Relaxed surfaces of MgAl2C2 (P-3m1)

Miller indices refer to the conventional cell with roughly a = 3.4 Å, c = 5.8 Å. A slab's termination, or an adsorbate's site, needn't be the most stable one. Unless it was free, the lattice is the bulk crystal's, which may come from another functional.

A (01-11) slab (12 Al, 12 C and 6 Mg atoms), relaxed in r2SCAN+rVV10:
30
Lattice="3.3699 0 0 -1.6849 6.4679 0 0 0 28.9896" pbc="T T F"
Al 1.685 3.711 7.335
C 0 4.61 7.781
Mg 0 0.116 7.94
C 1.685 1.84 8.161
Al 0 2.624 8.855
Al 0 5.098 9.743
C 1.685 5.942 10.416
Mg 1.685 1.31 10.621
C 0 3.143 10.787
Al 1.685 4.002 11.417
Al 1.685 6.408 12.373
C 1.685 0.797 13.022
Mg 0 2.636 13.188
C 1.685 4.467 13.366
Al 0 5.315 14.024
Al 1.685 1.269 14.966
C 0 2.118 15.623
Mg 1.685 3.948 15.801
C 0 5.788 15.967
Al 0 0.176 16.617
Al 0 2.582 17.573
C 1.685 3.441 18.203
Mg 0 5.274 18.368
C 0 0.642 18.574
Al 1.685 1.486 19.247
Al 1.685 3.96 20.135
C 0 4.744 20.829
Mg 0 0 21.05
C 1.685 1.975 21.208
Al 0 2.874 21.654

A (01-12) slab (24 Al, 24 C and 12 Mg atoms), relaxed in r2SCAN+rVV10:
60
Lattice="6.7398 0 0 0 8.2088 0 0 0 26.6325" pbc="T T F"
Mg 0 7.691 7.289
Al 0 5.088 7.441
Al 3.37 5.421 7.435
C 1.604 6.227 7.601
C 5.136 6.227 7.601
C 3.37 3.872 8.824
C 0 3.76 8.905
Mg 1.746 2.174 9.196
Mg 4.993 2.174 9.196
Al 1.685 4.821 9.241
Al 5.055 4.821 9.241
Al 1.772 7.475 9.216
Al 4.968 7.475 9.216
C 0 0.254 9.496
C 3.37 0.311 9.674
C 1.695 5.951 10.881
C 5.044 5.951 10.881
Al 0 6.938 11.147
Al 3.37 6.987 11.226
Al 0 1.34 11.257
Al 3.37 1.37 11.349
Mg 0 4.117 11.319
Mg 3.37 4.183 11.34
C 1.67 2.364 11.693
C 5.07 2.364 11.693
C 0 8.019 12.834
C 3.37 8.04 12.915
Al 1.668 0.835 13.219
Al 5.071 0.835 13.219
Mg 1.66 6.225 13.316
Mg 5.08 6.225 13.316
Al 1.668 3.407 13.414
Al 5.071 3.407 13.414
C 3.37 4.411 13.718
C 0 4.432 13.798
C 1.67 1.878 14.939
C 5.07 1.878 14.939
Mg 0 0.125 15.314
Mg 3.37 0.059 15.293
Al 3.37 2.872 15.283
Al 0 2.902 15.376
Al 3.37 5.464 15.406
Al 0 5.513 15.486
C 1.695 6.5 15.751
C 5.044 6.5 15.751
C 3.37 3.931 16.959
C 0 3.988 17.137
Mg 1.746 2.068 17.437
Mg 4.993 2.068 17.437
Al 1.772 4.976 17.416
Al 4.968 4.976 17.416
Al 1.685 7.63 17.392
Al 5.055 7.63 17.392
C 0 0.482 17.728
C 3.37 0.369 17.809
C 1.604 6.224 19.031
C 5.136 6.224 19.031
Al 3.37 7.03 19.197
Al 0 7.362 19.192
Mg 0 4.76 19.344
